Relaxed point defects in NiGeTeO6 (P-31c)

Each is one defect in a periodic cell, named by the atoms that it adds and removes. Nearby atoms may have rearranged, and its site needn't be the most stable one. Unless it was free, the lattice is the bulk crystal's, which may come from another functional.

One O vacancy (Ge14Ni14O83Te14), relaxed in r2SCAN+U:
125
Lattice="2.4851 -4.3042 -8.9077 0 -8.6085 8.9077 -12.4253 12.9127 -8.9077" pbc="T T T"
O -9.032 7.08 -14.566
Ni -7.448 4.32 -13.369
Ni -9.985 8.563 -13.388
O -8.311 2.751 -12.156
O -5.679 4.321 -12.184
O -8.35 5.807 -12.179
O -10.82 10.106 -12.195
Ge -7.435 1.422 -11.132
Te -9.926 2.851 -11.114
Te -4.957 2.871 -11.139
Ge -9.931 5.724 -11.134
O -1.764 0.024 -10.109
O -9.024 1.484 -10.08
O -4.063 1.512 -10.105
O -6.585 2.761 -10.099
O -9.21 4.316 -10.083
O -6.543 5.816 -10.116
O -9.065 7.06 -10.109
O -11.528 11.321 -10.129
Ni -12.358 12.764 -9.034
Ni -4.957 -0.005 -8.914
Ni -7.461 4.315 -8.914
Ni -9.924 8.617 -8.929
O -0.917 -1.417 -7.794
O -3.331 -2.759 -7.744
O -5.864 -1.504 -7.728
O -8.21 -0.033 -7.745
O -3.219 -0.016 -7.718
O -5.874 1.543 -7.742
O -8.469 2.789 -7.682
O -10.623 4.297 -7.657
O -5.712 4.274 -7.723
O -8.313 5.872 -7.721
O -10.848 7.123 -7.744
O -10.795 10.145 -7.733
Te 0.16 -2.851 -6.9
Te -4.935 -2.848 -6.698
Ge -7.448 -1.45 -6.692
Ge -2.408 -1.449 -6.709
Te -7.495 1.427 -6.714
Te -2.5 1.428 -6.686
Ge -4.994 2.857 -6.689
Te -9.932 5.822 -6.693
Ge -7.423 7.199 -6.688
Ge -9.898 3.031 -6.436
O -1.47 -2.755 -5.767
O 0.736 -4.358 -5.678
O -4.213 -4.309 -5.661
O -6.566 -2.755 -5.657
O -4.021 -1.521 -5.654
O -6.765 -0.014 -5.669
O -9.15 1.51 -5.68
O -6.598 2.776 -5.666
O -6.583 5.855 -5.651
O -9.023 7.149 -5.654
O -11.713 8.597 -5.656
O -1.586 -5.849 -5.641
O -1.758 -0.005 -5.646
O -4.128 1.535 -5.648
O -9.157 4.417 -5.564
O -11.545 5.89 -5.648
Ni -2.42 -4.283 -4.525
Ni -4.951 -0.008 -4.471
Ni -7.404 4.336 -4.434
O -0.892 -7.107 -3.272
O 1.626 -5.878 -3.273
O -3.341 -5.847 -3.272
O -0.699 -4.308 -3.294
O -3.363 -2.798 -3.293
O -0.849 -1.553 -3.283
O -5.823 -1.547 -3.285
O -8.165 0.009 -3.283
O -3.18 0.013 -3.263
O -5.845 1.512 -3.281
O -8.297 2.751 -3.3
O -3.317 2.762 -3.25
O -10.648 4.318 -3.261
O -5.672 4.314 -3.273
O -8.343 5.826 -3.264
O 1.77 -8.612 -3.242
Ge -4.955 -2.875 -2.253
Ge 0.013 -2.899 -2.276
Te -9.91 2.849 -2.26
Ge -2.482 -7.177 -2.241
Te 0.007 -5.759 -2.237
Te -2.467 -1.458 -2.244
Te -7.445 -1.443 -2.244
Ge -7.429 1.418 -2.25
Ge -2.467 1.418 -2.221
Te -4.949 2.86 -2.228
O 0.911 -7.102 -1.186
O -1.613 -5.852 -1.202
O -4.243 -4.283 -1.198
O 0.734 -4.297 -1.217
O -1.562 -2.808 -1.215
O -4.089 -1.561 -1.213
O -6.72 0.01 -1.209
O -1.727 -0.006 -1.193
O -9.013 1.51 -1.212
O -4.05 1.501 -1.196
O -6.578 2.754 -1.21
O -9.203 4.302 -1.203
O 0.904 -10.202 -1.124
Ni -0.019 -8.583 0.004
Ni -2.485 -4.31 -0.005
Ni -4.955 -0.028 0.002
O -0.885 -1.518 1.148
O -3.259 -0.095 1.148
O -0.872 -7.047 1.186
O -3.407 -5.829 1.186
O -0.72 -4.323 1.169
O -3.344 -2.796 1.19
O -5.865 -1.534 1.173
O -8.15 -0.004 1.177
Ge -0.022 -5.723 2.222
Te -4.963 -2.882 2.216
Te -0.005 -2.863 2.205
Ge -2.498 -1.412 2.219
O -1.621 -2.771 3.236
O 0.938 -10.052 3.317
O -1.599 -5.818 3.259
O -4.274 -4.346 3.262
Ni 0.012 -8.601 4.438
Ni -2.481 -4.311 4.439
O -0.888 -7.095 5.654
